Relaxed structures from a DFT study of a vacancy of O next to interstitial H in HfO2 (P21/c)

They can include metastable forms and reference structures, such as a clean host or a free molecule. Learned potentials proposed many of the starting structures, and made any amorphous part.

A periodic cell (HHf48O95, charge -1), relaxed in HSE06:
144
Lattice="-4.2463 10.3485 -5.2284 4.2463 10.3485 5.2284 11.134 -5.1742 -5.2284" pbc="T T T"
Hf 7.784 7.537 -8.922
O 6.216 6.443 -7.951
O 6.686 3.93 -7.766
O 6.69 9.099 -7.725
O 8.514 1.713 -7.066
O 8.542 6.866 -7.056
O 3.411 6.882 -7.05
Hf 5.118 2.791 -6.769
Hf 0.005 7.975 -6.774
Hf 5.12 7.981 -6.757
Hf 7.351 0.232 -6.335
Hf 2.219 5.393 -6.32
Hf 7.345 5.391 -6.325
Hf 2.212 10.569 -6.313
Hf 7.355 10.574 -6.307
O 9.06 -0.879 -6.027
O 3.925 4.29 -6.021
O 9.053 4.289 -6.03
O 9.016 9.423 -5.998
O -1.166 9.485 -6.049
O 3.919 9.468 -6.02
O 10.91 -3.875 -5.342
O 5.77 1.329 -5.34
O 10.9 1.326 -5.35
O 0.648 6.508 -5.346
O 5.769 6.496 -5.347
O 10.893 6.493 -5.348
O 10.714 11.564 -5.292
O 0.64 11.689 -5.344
O 5.754 11.679 -5.345
O 6.247 3.837 -5.129
O 1.131 9.02 -5.108
O 6.224 9.006 -5.108
O 8.092 0.885 -4.442
O 8.083 6.046 -4.441
O 2.966 6.06 -4.437
O -2.165 11.218 -4.439
O 2.956 11.24 -4.433
O 8.033 11.188 -4.391
Hf 4.673 4.956 -4.151
Hf 9.811 -0.206 -4.143
Hf 9.805 4.953 -4.145
Hf -0.449 10.126 -4.142
Hf 4.669 10.133 -4.141
Hf 9.784 10.117 -4.112
Hf 9.794 15.28 -4.133
Hf 11.97 12.767 -3.808
Hf 6.903 2.369 -3.706
Hf 12.065 2.384 -3.666
Hf 1.77 7.543 -3.702
Hf 6.894 7.537 -3.703
Hf 12.024 7.545 -3.706
Hf 1.767 12.729 -3.689
Hf 6.884 12.712 -3.692
O 8.62 -1.696 -3.408
O 3.482 3.475 -3.405
O 8.61 3.469 -3.41
O -1.66 8.647 -3.447
O 3.478 8.648 -3.399
O 8.596 8.607 -3.392
O -1.64 13.821 -3.402
O 3.476 13.828 -3.401
O 8.581 13.822 -3.392
O 5.326 1.262 -2.729
O 10.462 1.263 -2.73
O 0.199 6.432 -2.736
O 5.319 6.426 -2.729
O 10.46 6.427 -2.734
O 0.203 11.605 -2.731
O 5.317 11.602 -2.724
O 10.429 11.607 -2.714
O 5.361 16.782 -2.744
O 5.814 -1.248 -2.503
O 0.678 3.923 -2.492
O 5.804 3.914 -2.505
O 10.928 3.918 -2.493
O 0.663 9.087 -2.503
O 5.797 9.089 -2.492
O 10.927 9.087 -2.49
O 0.67 14.296 -2.482
O 5.789 14.268 -2.491
O 2.654 17.131 -1.921
O 2.515 1.723 -1.817
O 7.648 1.701 -1.828
O 12.784 1.709 -1.789
O 2.519 6.875 -1.82
O 7.641 6.866 -1.824
O 12.778 6.878 -1.819
O 2.514 12.049 -1.816
O 7.634 12.062 -1.801
Hf -0.891 2.793 -1.521
Hf 4.235 2.813 -1.524
Hf 9.363 2.8 -1.528
Hf -0.925 7.959 -1.547
Hf 4.23 7.977 -1.521
Hf 9.354 7.968 -1.523
Hf -0.884 13.167 -1.514
Hf 4.21 13.168 -1.516
Hf 1.361 0.228 -1.102
Hf 1.332 5.392 -1.081
Hf 6.459 5.387 -1.09
Hf 11.607 5.386 -1.083
Hf 1.324 10.553 -1.083
Hf 6.45 10.566 -1.081
Hf 1.323 15.842 -1.042
O 3.05 4.297 -0.781
O 8.165 4.278 -0.792
O 13.315 4.294 -0.787
O 3.039 9.457 -0.782
O 8.168 9.469 -0.797
O 3.021 14.639 -0.777
H 1.109 18.248 -0.52
O 4.889 6.505 -0.108
O 10.005 6.497 -0.125
O 4.885 11.688 -0.114
O 0.239 3.83 0.12
O 5.363 3.849 0.122
O 10.485 3.84 0.121
O 0.238 9.012 0.122
O 5.361 9.02 0.12
O 10.488 9.015 0.113
O 0.224 14.171 0.127
O 5.359 14.199 0.118
O 2.087 6.059 0.804
O 7.221 6.07 0.754
O 12.324 6.07 0.776
O 2.075 11.227 0.794
O 7.203 11.234 0.801
O 2.043 16.356 0.832
Hf 3.8 4.967 1.109
Hf 8.919 4.963 1.084
Hf 3.786 10.126 1.106
Hf 8.926 10.139 1.08
Hf 3.77 15.304 1.088
Hf 6.038 7.541 1.528
Hf 11.159 7.549 1.515
Hf 6.012 12.73 1.518
O 7.741 8.655 1.81
O 2.615 13.796 1.827
O 2.624 8.655 1.858
O 4.475 6.459 2.517
O 4.452 11.619 2.497
O 4.946 9.129 2.737
Hf 3.442 7.98 3.804

A periodic cell (HHf48O95, charge -2, net moment 1 μB), relaxed in HSE06:
144
Lattice="-4.2463 10.3485 -5.2284 4.2463 10.3485 5.2284 11.134 -5.1742 -5.2284" pbc="T T T"
Hf 7.779 7.457 -8.899
H 7.534 5.046 -8.391
O 6.054 6.625 -7.949
O 6.677 9.139 -7.718
O 8.549 1.69 -7.058
O 3.355 6.923 -7.008
O 8.502 6.91 -7.034
Hf 5.174 2.877 -6.811
Hf -0.004 7.972 -6.765
Hf 5.108 7.995 -6.729
Hf 7.247 5.311 -6.465
Hf 7.34 0.223 -6.316
Hf 2.214 5.39 -6.301
Hf 2.22 10.576 -6.322
Hf 7.342 10.571 -6.32
O 9.038 4.283 -6.062
O 9.053 -0.899 -6.01
O 3.86 4.272 -5.979
O -1.187 9.456 -6.035
O 3.918 9.507 -6.001
O 9.059 9.481 -6.024
O 10.896 6.503 -5.35
O 0.669 11.686 -5.356
O 10.937 -3.86 -5.336
O 5.79 1.32 -5.337
O 10.903 1.334 -5.343
O 0.627 6.507 -5.336
O 5.723 6.498 -5.338
O 5.774 11.681 -5.346
O 10.891 11.675 -5.345
O 6.253 3.837 -5.139
O 1.131 9.017 -5.116
O 6.246 9.018 -5.104
O 8.113 0.904 -4.45
O 8.066 6.048 -4.456
O -2.03 11.325 -4.538
O 2.944 6.053 -4.409
O 2.96 11.242 -4.422
O 8.092 11.22 -4.434
Hf 4.674 4.961 -4.167
Hf 9.756 4.976 -4.172
Hf -0.439 10.131 -4.16
Hf 9.81 -0.224 -4.129
Hf 4.674 10.142 -4.134
Hf 9.806 10.126 -4.133
Hf 9.908 15.309 -3.997
Hf 6.9 2.369 -3.726
Hf 12.02 2.388 -3.698
Hf 1.768 7.545 -3.694
Hf 6.907 7.517 -3.728
Hf 12.024 7.535 -3.692
Hf 1.77 12.726 -3.698
Hf 6.931 12.718 -3.686
Hf 12.02 12.732 -3.697
O 8.566 -1.641 -3.377
O 3.478 3.478 -3.396
O 8.611 3.476 -3.412
O -1.61 8.624 -3.436
O 3.485 8.644 -3.406
O 8.619 8.629 -3.413
O -1.655 13.827 -3.398
O 3.477 13.828 -3.403
O 8.625 13.803 -3.426
O 5.329 1.268 -2.741
O 10.452 1.281 -2.734
O 0.206 6.419 -2.726
O 5.326 6.433 -2.726
O 10.458 6.426 -2.737
O 0.208 11.6 -2.733
O 5.307 11.614 -2.731
O 10.458 11.564 -2.729
O 5.318 16.783 -2.737
O 5.789 -1.238 -2.5
O 0.678 3.908 -2.486
O 5.802 3.921 -2.509
O 10.936 3.92 -2.49
O 0.691 9.091 -2.494
O 5.802 9.098 -2.497
O 10.942 9.07 -2.491
O 0.672 14.263 -2.495
O 5.797 14.274 -2.496
O 2.541 1.687 -1.863
O 7.649 1.713 -1.831
O 12.774 1.708 -1.824
O 2.518 6.881 -1.809
O 7.649 6.869 -1.827
O 12.787 6.864 -1.812
O 7.639 12.044 -1.841
O 2.518 12.058 -1.815
O 2.519 17.223 -1.816
Hf -0.884 2.793 -1.505
Hf 4.231 2.804 -1.536
Hf 9.367 2.811 -1.531
Hf -0.898 7.983 -1.53
Hf 4.24 7.978 -1.529
Hf 9.369 7.959 -1.53
Hf -0.925 13.147 -1.531
Hf 4.236 13.152 -1.529
Hf 1.348 0.216 -1.087
Hf 1.328 5.385 -1.076
Hf 6.455 5.389 -1.091
Hf 1.329 10.565 -1.087
Hf 6.48 10.577 -1.104
Hf 1.325 15.733 -1.082
Hf 11.634 5.368 -1.045
O 3.041 4.287 -0.787
O 8.164 4.288 -0.792
O 13.316 4.272 -0.757
O 3.045 9.467 -0.793
O 8.178 9.454 -0.8
O 3.039 14.638 -0.794
O 4.888 6.503 -0.117
O 10.021 6.494 -0.117
O 4.892 11.676 -0.119
O 0.235 3.828 0.132
O 5.359 3.847 0.116
O 10.484 3.842 0.121
O 0.228 9.024 0.112
O 5.359 9.011 0.118
O 10.493 9.007 0.114
O 0.235 14.181 0.121
O 5.341 14.19 0.123
O 0.278 19.345 0.108
O 2.08 6.064 0.798
O 7.207 6.057 0.789
O 12.343 6.053 0.83
O 2.084 11.229 0.792
O 7.213 11.229 0.78
O 2.057 16.362 0.809
Hf 3.779 4.951 1.098
Hf 8.926 4.96 1.085
Hf 3.799 10.13 1.086
Hf 8.931 10.136 1.074
Hf 3.779 15.301 1.096
Hf 6.017 7.543 1.529
Hf 11.169 7.536 1.534
Hf 6.028 12.718 1.518
O 7.729 8.641 1.812
O 2.604 8.654 1.827
O 2.611 13.8 1.834
O 4.45 6.425 2.497
O 4.456 11.601 2.498
O 4.926 9.089 2.727
Hf 3.348 7.992 3.725

A periodic cell (HHf48O95, charge -1), relaxed in DD-r2SCAN (22% exact exchange):
144
Lattice="-4.2408 10.328 -5.2028 4.2408 10.328 5.2028 11.0645 -5.164 -5.2028" pbc="T T T"
Hf 7.721 7.525 -8.879
O 6.158 6.429 -7.907
O 6.638 3.925 -7.731
O 6.644 9.083 -7.693
O 8.441 1.729 -7.013
O 3.362 6.887 -6.998
O 8.468 6.872 -7.004
Hf 5.076 2.784 -6.736
Hf -0.011 7.955 -6.742
Hf 5.079 7.962 -6.724
Hf 7.297 0.228 -6.305
Hf 2.19 5.378 -6.29
Hf 7.29 5.377 -6.295
Hf 2.183 10.544 -6.283
Hf 7.301 10.55 -6.277
O 9.015 -0.858 -6.015
O 3.904 4.301 -6.008
O 9.008 4.301 -6.017
O 8.97 9.424 -5.986
O -1.161 9.484 -6.037
O 3.898 9.469 -6.008
O 10.836 -3.861 -5.311
O 5.723 1.329 -5.31
O 10.828 1.326 -5.317
O 0.624 6.495 -5.316
O 5.72 6.486 -5.316
O 10.821 6.483 -5.316
O 10.65 11.548 -5.266
O 0.617 11.667 -5.313
O 5.707 11.658 -5.314
O 6.21 3.828 -5.108
O 1.12 9 -5.088
O 6.189 8.988 -5.089
O 8.028 0.863 -4.403
O 2.926 6.028 -4.398
O 8.019 6.014 -4.401
O 7.972 11.15 -4.354
O -2.181 11.172 -4.399
O 2.918 11.199 -4.395
Hf 9.754 -0.203 -4.123
Hf 4.642 4.949 -4.13
Hf 9.748 4.946 -4.124
Hf -0.453 10.108 -4.122
Hf 4.638 10.117 -4.12
Hf 9.727 10.101 -4.092
Hf 9.738 15.254 -4.114
Hf 11.901 12.749 -3.791
Hf 6.858 2.367 -3.689
Hf 1.751 7.531 -3.685
Hf 6.85 7.526 -3.686
Hf 11.956 7.534 -3.688
Hf 1.748 12.706 -3.672
Hf 6.84 12.692 -3.674
Hf 11.995 2.383 -3.65
O 8.584 -1.712 -3.409
O 3.47 3.447 -3.405
O 8.574 3.442 -3.412
O -1.644 8.612 -3.445
O 3.467 8.611 -3.401
O 8.562 8.571 -3.396
O -1.624 13.773 -3.405
O 3.464 13.783 -3.401
O 8.542 13.778 -3.39
O 5.287 1.257 -2.711
O 10.399 1.258 -2.712
O 0.187 6.417 -2.718
O 5.281 6.411 -2.711
O 10.396 6.413 -2.716
O 0.189 11.579 -2.713
O 5.279 11.577 -2.706
O 10.366 11.582 -2.698
O 5.324 16.746 -2.727
O 5.787 -1.245 -2.496
O 0.676 3.916 -2.485
O 5.776 3.907 -2.498
O 10.875 3.912 -2.487
O 0.663 9.07 -2.495
O 5.771 9.073 -2.486
O 10.875 9.071 -2.484
O 5.761 14.241 -2.484
O 0.669 14.268 -2.474
O 2.631 17.105 -1.904
O 2.484 1.737 -1.789
O 7.594 1.717 -1.803
O 12.706 1.725 -1.764
O 2.49 6.881 -1.794
O 7.586 6.875 -1.799
O 12.697 6.885 -1.793
O 2.485 12.042 -1.792
O 7.58 12.058 -1.775
Hf -0.888 2.785 -1.513
Hf 4.213 2.803 -1.515
Hf 9.316 2.791 -1.521
Hf -0.92 7.941 -1.538
Hf 9.308 7.95 -1.516
Hf 4.209 7.958 -1.513
Hf -0.881 13.136 -1.507
Hf 4.19 13.136 -1.508
Hf 1.351 0.222 -1.094
Hf 1.323 5.378 -1.076
Hf 6.424 5.374 -1.087
Hf 11.545 5.374 -1.079
Hf 1.315 10.529 -1.078
Hf 6.417 10.542 -1.077
Hf 1.315 15.799 -1.039
O 3.048 4.308 -0.795
O 8.138 4.289 -0.808
O 13.259 4.305 -0.802
O 3.038 9.458 -0.796
O 8.142 9.471 -0.812
O 3.017 14.622 -0.787
H 1.115 18.233 -0.502
O 4.86 6.494 -0.103
O 9.95 6.487 -0.12
O 4.856 11.666 -0.108
O 0.247 3.823 0.114
O 5.346 3.84 0.116
O 10.442 3.832 0.115
O 0.246 8.993 0.116
O 5.344 9 0.115
O 10.446 8.996 0.107
O 0.233 14.143 0.12
O 5.341 14.169 0.112
O 2.068 6.027 0.818
O 7.177 6.039 0.763
O 12.253 6.039 0.788
O 2.057 11.186 0.807
O 7.158 11.192 0.814
O 2.025 16.309 0.84
Hf 3.789 4.961 1.104
Hf 8.882 4.957 1.078
Hf 3.775 10.109 1.1
Hf 8.889 10.122 1.075
Hf 3.758 15.278 1.083
Hf 6.013 7.527 1.519
Hf 11.109 7.537 1.507
Hf 5.987 12.707 1.512
O 2.632 8.619 1.83
O 7.724 8.618 1.782
O 2.623 13.751 1.802
O 4.458 6.443 2.511
O 4.433 11.592 2.491
O 4.938 9.109 2.721
Hf 3.435 7.965 3.785

A periodic cell (HHf48O95, charge -2, net moment 1 μB), relaxed in DD-r2SCAN (22% exact exchange):
144
Lattice="-4.2408 10.328 -5.2028 4.2408 10.328 5.2028 11.0645 -5.164 -5.2028" pbc="T T T"
Hf 7.716 7.454 -8.857
H 7.479 5.02 -8.338
O 6.002 6.608 -7.909
O 6.631 9.121 -7.687
O 8.475 1.704 -7.006
O 3.308 6.925 -6.958
O 8.429 6.912 -6.987
Hf 5.136 2.868 -6.783
Hf -0.022 7.953 -6.73
Hf 5.064 7.978 -6.696
Hf 7.192 5.299 -6.433
Hf 7.284 0.217 -6.287
Hf 2.183 5.374 -6.27
Hf 7.288 10.547 -6.289
Hf 2.189 10.551 -6.293
O 9.006 -0.879 -5.998
O 3.831 4.274 -5.96
O 8.988 4.291 -6.047
O -1.185 9.456 -6.022
O 3.897 9.508 -5.99
O 9.011 9.479 -6.011
O 10.864 -3.85 -5.304
O 5.743 1.32 -5.307
O 10.829 1.333 -5.312
O 0.603 6.497 -5.304
O 5.676 6.488 -5.31
O 10.822 6.491 -5.319
O 0.646 11.665 -5.326
O 5.724 11.66 -5.314
O 10.815 11.656 -5.312
O 6.215 3.827 -5.119
O 1.118 8.998 -5.096
O 6.207 8.998 -5.085
O -2.039 11.297 -4.508
O 8.048 0.884 -4.412
O 2.904 6.023 -4.371
O 8.002 6.018 -4.416
O 2.919 11.199 -4.382
O 8.026 11.178 -4.398
Hf 9.698 4.968 -4.15
Hf 9.752 -0.22 -4.109
Hf 4.64 4.951 -4.147
Hf -0.447 10.115 -4.14
Hf 4.642 10.125 -4.113
Hf 9.747 10.108 -4.112
Hf 9.848 15.28 -3.977
Hf 6.854 2.368 -3.708
Hf 11.95 2.386 -3.681
Hf 1.749 7.533 -3.677
Hf 6.861 7.505 -3.71
Hf 11.954 7.522 -3.675
Hf 1.75 12.704 -3.681
Hf 6.884 12.695 -3.669
Hf 11.947 12.714 -3.676
O 8.527 -1.655 -3.376
O 8.573 3.449 -3.411
O 3.464 3.454 -3.394
O -1.599 8.59 -3.436
O 3.473 8.607 -3.408
O 8.58 8.593 -3.413
O -1.644 13.788 -3.394
O 3.464 13.781 -3.404
O 8.583 13.76 -3.428
O 5.29 1.263 -2.723
O 10.388 1.276 -2.716
O 0.192 6.405 -2.708
O 5.287 6.417 -2.709
O 10.394 6.409 -2.717
O 10.392 11.531 -2.709
O 0.193 11.577 -2.715
O 5.267 11.588 -2.713
O 5.279 16.747 -2.718
O 5.761 -1.235 -2.493
O 0.674 3.903 -2.479
O 5.774 3.914 -2.502
O 10.882 3.913 -2.484
O 10.889 9.05 -2.484
O 0.687 9.075 -2.488
O 5.774 9.081 -2.491
O 0.669 14.237 -2.488
O 5.767 14.246 -2.489
O 2.511 1.702 -1.842
O 7.593 1.729 -1.805
O 12.695 1.723 -1.798
O 2.489 6.886 -1.785
O 7.593 6.874 -1.801
O 12.707 6.868 -1.788
O 7.586 12.036 -1.821
O 2.487 12.054 -1.789
O 2.489 17.209 -1.79
Hf -0.881 2.783 -1.498
Hf 4.208 2.795 -1.528
Hf 9.319 2.802 -1.523
Hf 9.321 7.939 -1.521
Hf -0.896 7.964 -1.522
Hf 4.217 7.959 -1.522
Hf -0.922 13.117 -1.523
Hf 4.212 13.124 -1.52
Hf 1.338 0.215 -1.083
Hf 1.318 5.371 -1.072
Hf 6.419 5.375 -1.086
Hf 1.319 10.541 -1.082
Hf 6.445 10.554 -1.1
Hf 1.314 15.7 -1.075
Hf 11.572 5.355 -1.042
O 3.036 4.295 -0.798
O 8.136 4.299 -0.805
O 13.262 4.283 -0.772
O 3.043 9.467 -0.808
O 8.149 9.453 -0.813
O 3.036 14.63 -0.807
O 4.858 6.493 -0.112
O 9.966 6.483 -0.11
O 4.863 11.655 -0.114
O 0.243 3.82 0.126
O 5.34 3.838 0.111
O 10.439 3.832 0.115
O 0.234 9.004 0.106
O 5.342 8.991 0.111
O 10.449 8.987 0.109
O 0.241 14.151 0.115
O 5.321 14.161 0.117
O 0.281 19.307 0.105
O 2.06 6.035 0.809
O 7.161 6.026 0.803
O 12.275 6.024 0.841
O 2.064 11.186 0.804
O 7.169 11.19 0.79
O 2.033 16.308 0.825
Hf 3.767 4.946 1.093
Hf 8.887 4.953 1.081
Hf 3.786 10.113 1.081
Hf 8.894 10.12 1.068
Hf 3.764 15.275 1.092
Hf 5.992 7.532 1.522
Hf 11.116 7.524 1.527
Hf 6.001 12.697 1.508
O 2.611 8.617 1.8
O 7.711 8.606 1.787
O 2.619 13.751 1.806
O 4.43 6.412 2.491
O 4.436 11.576 2.49
O 4.917 9.073 2.709
Hf 3.346 7.973 3.706

A periodic cell (HHf48O95, charge -1), relaxed in r2SCAN:
144
Lattice="-4.2421 10.3633 -5.2226 4.2421 10.3633 5.2226 11.0983 -5.1817 -5.2226" pbc="T T T"
Hf 7.751 7.545 -8.915
O 6.181 6.451 -7.939
O 6.671 3.939 -7.763
O 6.675 9.115 -7.72
O 8.475 1.733 -7.037
O 3.382 6.911 -7.023
O 8.5 6.896 -7.028
Hf 5.101 2.797 -6.76
Hf 0.002 7.987 -6.766
Hf 5.103 7.994 -6.748
Hf 7.323 0.233 -6.329
Hf 2.204 5.401 -6.315
Hf 7.316 5.401 -6.321
Hf 2.197 10.585 -6.309
Hf 7.327 10.592 -6.303
O -1.154 9.517 -6.063
O 9.043 -0.862 -6.04
O 3.921 4.315 -6.034
O 9.036 4.316 -6.043
O 3.916 9.502 -6.034
O 9.001 9.458 -6.013
O 10.865 -3.876 -5.333
O 5.741 1.334 -5.332
O 10.859 1.331 -5.34
O 0.632 6.518 -5.339
O 5.739 6.508 -5.338
O 10.85 6.506 -5.339
O 10.68 11.59 -5.286
O 0.623 11.708 -5.335
O 5.725 11.698 -5.336
O 6.236 3.839 -5.127
O 1.135 9.029 -5.106
O 6.215 9.017 -5.106
O 8.055 0.865 -4.416
O 2.942 6.048 -4.412
O 8.046 6.034 -4.416
O -2.18 11.206 -4.412
O 2.933 11.236 -4.409
O 8 11.188 -4.369
Hf 9.785 -0.209 -4.136
Hf 4.661 4.96 -4.144
Hf 9.779 4.958 -4.138
Hf -0.445 10.137 -4.136
Hf 4.657 10.146 -4.135
Hf 9.76 10.132 -4.106
Hf 9.766 15.302 -4.128
Hf 11.933 12.787 -3.802
Hf 6.878 2.37 -3.705
Hf 12.027 2.385 -3.665
Hf 6.87 7.546 -3.701
Hf 1.76 7.551 -3.701
Hf 11.987 7.555 -3.704
Hf 1.756 12.744 -3.688
Hf 6.861 12.729 -3.691
O -1.644 8.641 -3.46
O 8.607 -1.719 -3.424
O 3.482 3.458 -3.421
O 8.597 3.453 -3.427
O 3.48 8.64 -3.416
O 8.585 8.6 -3.412
O -1.624 13.818 -3.421
O 3.476 13.828 -3.417
O 8.566 13.824 -3.406
O 5.3 1.26 -2.724
O 10.424 1.262 -2.724
O 0.188 6.438 -2.731
O 5.294 6.432 -2.723
O 10.421 6.434 -2.728
O 0.191 11.617 -2.725
O 5.292 11.616 -2.718
O 10.391 11.621 -2.71
O 5.336 16.802 -2.739
O 5.808 -1.248 -2.504
O 0.685 3.931 -2.493
O 5.797 3.921 -2.506
O 10.907 3.926 -2.494
O 0.672 9.102 -2.503
O 5.792 9.104 -2.493
O 10.908 9.103 -2.492
O 0.678 14.317 -2.482
O 5.783 14.29 -2.492
O 2.634 17.174 -1.901
O 2.492 1.745 -1.792
O 7.616 1.723 -1.807
O 12.74 1.73 -1.769
O 2.501 6.905 -1.799
O 7.607 6.899 -1.802
O 12.733 6.908 -1.798
O 2.495 12.084 -1.796
O 7.602 12.099 -1.779
Hf -0.884 2.799 -1.517
Hf 4.227 2.817 -1.52
Hf 9.342 2.805 -1.525
Hf -0.917 7.973 -1.542
Hf 4.223 7.99 -1.518
Hf 9.333 7.982 -1.52
Hf -0.879 13.186 -1.512
Hf 4.204 13.186 -1.513
Hf 1.355 0.225 -1.1
Hf 1.326 5.401 -1.083
Hf 6.439 5.397 -1.093
Hf 11.574 5.397 -1.085
Hf 1.318 10.57 -1.085
Hf 6.431 10.583 -1.083
Hf 1.318 15.857 -1.044
O 3.055 4.323 -0.801
O 8.157 4.304 -0.814
O 13.289 4.317 -0.806
O 3.044 9.49 -0.802
O 8.161 9.504 -0.818
O 3.025 14.674 -0.794
H 1.101 18.33 -0.491
O 4.868 6.517 -0.105
O 9.968 6.51 -0.123
O 4.864 11.706 -0.111
O 0.252 3.833 0.116
O 10.469 3.843 0.117
O 5.361 3.852 0.118
O 0.249 9.022 0.119
O 5.36 9.03 0.117
O 10.473 9.026 0.109
O 0.238 14.191 0.122
O 5.357 14.216 0.115
O 2.073 6.047 0.823
O 7.192 6.056 0.772
O 12.281 6.059 0.793
O 2.062 11.225 0.812
O 7.175 11.229 0.82
O 2.031 16.368 0.842
Hf 3.798 4.972 1.11
Hf 8.903 4.968 1.083
Hf 3.783 10.139 1.106
Hf 8.909 10.152 1.081
Hf 3.766 15.326 1.088
Hf 6.023 7.548 1.523
Hf 11.13 7.559 1.511
Hf 5.996 12.746 1.515
O 2.632 8.65 1.835
O 7.739 8.646 1.785
O 2.624 13.799 1.806
O 4.46 6.464 2.518
O 4.436 11.631 2.498
O 4.948 9.141 2.731
Hf 3.442 7.996 3.802

A periodic cell (HHf48O95, charge -2, net moment 1 μB), relaxed in r2SCAN:
144
Lattice="-4.2421 10.3633 -5.2226 4.2421 10.3633 5.2226 11.0983 -5.1817 -5.2226" pbc="T T T"
Hf 7.746 7.476 -8.892
H 7.501 4.995 -8.35
O 6.029 6.62 -7.936
O 6.663 9.15 -7.714
O 8.494 1.729 -7.025
O 3.33 6.949 -6.983
O 8.462 6.936 -7.014
Hf 5.152 2.875 -6.803
Hf -0.009 7.986 -6.755
Hf 5.091 8.008 -6.72
Hf 7.22 5.327 -6.45
Hf 7.309 0.225 -6.313
Hf 2.196 5.398 -6.296
Hf 2.203 10.592 -6.319
Hf 7.313 10.588 -6.315
O 9.017 4.31 -6.073
O -1.177 9.492 -6.051
O 9.038 -0.875 -6.029
O 3.855 4.295 -5.991
O 3.915 9.54 -6.018
O 9.04 9.513 -6.036
O 10.892 -3.862 -5.325
O 5.758 1.324 -5.329
O 10.857 1.34 -5.335
O 0.608 6.52 -5.326
O 5.693 6.511 -5.329
O 10.851 6.515 -5.342
O 0.651 11.706 -5.349
O 5.742 11.701 -5.337
O 10.847 11.698 -5.335
O 6.243 3.838 -5.143
O 1.133 9.028 -5.115
O 6.234 9.029 -5.102
O -2.042 11.324 -4.515
O 8.073 0.885 -4.426
O 2.919 6.041 -4.385
O 8.03 6.04 -4.43
O 2.933 11.236 -4.397
O 8.057 11.219 -4.413
Hf 4.659 4.965 -4.161
Hf 9.731 4.98 -4.163
Hf -0.438 10.146 -4.155
Hf 9.783 -0.224 -4.124
Hf 9.78 10.139 -4.126
Hf 4.66 10.155 -4.128
Hf 9.882 15.322 -3.991
Hf 6.874 2.37 -3.724
Hf 11.981 2.389 -3.697
Hf 6.881 7.528 -3.723
Hf 11.986 7.544 -3.692
Hf 1.755 7.554 -3.693
Hf 1.759 12.743 -3.697
Hf 6.904 12.734 -3.683
Hf 11.982 12.756 -3.696
O -1.594 8.616 -3.455
O 8.556 -1.666 -3.396
O 3.478 3.463 -3.414
O 8.597 3.461 -3.428
O 3.485 8.635 -3.424
O 8.605 8.625 -3.428
O -1.642 13.833 -3.413
O 3.477 13.827 -3.42
O 8.602 13.812 -3.436
O 5.302 1.267 -2.735
O 10.412 1.279 -2.728
O 0.189 6.426 -2.719
O 5.3 6.439 -2.721
O 10.419 6.431 -2.73
O 0.195 11.616 -2.729
O 5.277 11.626 -2.725
O 10.411 11.576 -2.719
O 5.293 16.804 -2.73
O 5.783 -1.238 -2.502
O 0.683 3.917 -2.486
O 5.795 3.93 -2.512
O 10.914 3.928 -2.492
O 0.698 9.108 -2.496
O 5.794 9.113 -2.498
O 10.922 9.085 -2.492
O 0.679 14.288 -2.496
O 5.788 14.296 -2.496
O 2.519 1.713 -1.842
O 7.615 1.736 -1.81
O 12.728 1.729 -1.805
O 2.497 6.911 -1.789
O 7.615 6.9 -1.805
O 12.741 6.894 -1.79
O 2.497 12.097 -1.792
O 7.604 12.079 -1.822
O 2.498 17.27 -1.792
Hf -0.879 2.798 -1.502
Hf 4.222 2.811 -1.533
Hf 9.344 2.817 -1.527
Hf -0.892 7.999 -1.526
Hf 4.23 7.991 -1.526
Hf 9.348 7.973 -1.525
Hf -0.92 13.168 -1.528
Hf 4.227 13.174 -1.524
Hf 1.341 0.22 -1.089
Hf 1.32 5.395 -1.079
Hf 6.435 5.4 -1.092
Hf 1.322 10.584 -1.089
Hf 6.458 10.594 -1.104
Hf 1.317 15.759 -1.081
Hf 11.599 5.378 -1.047
O 3.044 4.313 -0.807
O 8.154 4.315 -0.811
O 13.291 4.295 -0.776
O 3.05 9.501 -0.814
O 8.168 9.487 -0.818
O 3.044 14.683 -0.814
O 4.866 6.516 -0.115
O 9.986 6.506 -0.113
O 4.869 11.695 -0.115
O 0.246 3.833 0.128
O 10.466 3.844 0.117
O 5.356 3.851 0.112
O 0.238 9.035 0.108
O 5.357 9.021 0.114
O 10.478 9.017 0.11
O 0.245 14.199 0.117
O 5.337 14.208 0.12
O 0.288 19.374 0.104
O 7.177 6.046 0.809
O 12.304 6.042 0.847
O 2.065 6.055 0.814
O 2.068 11.223 0.811
O 7.184 11.227 0.798
O 2.035 16.361 0.835
Hf 3.776 4.958 1.097
Hf 8.908 4.966 1.087
Hf 3.794 10.143 1.086
Hf 8.914 10.149 1.074
Hf 3.773 15.323 1.098
Hf 11.14 7.542 1.53
Hf 6.002 7.553 1.526
Hf 6.01 12.735 1.513
O 2.612 8.646 1.804
O 7.725 8.633 1.79
O 2.622 13.796 1.81
O 4.432 6.433 2.497
O 4.438 11.615 2.498
O 4.927 9.105 2.72
Hf 3.349 8.004 3.72
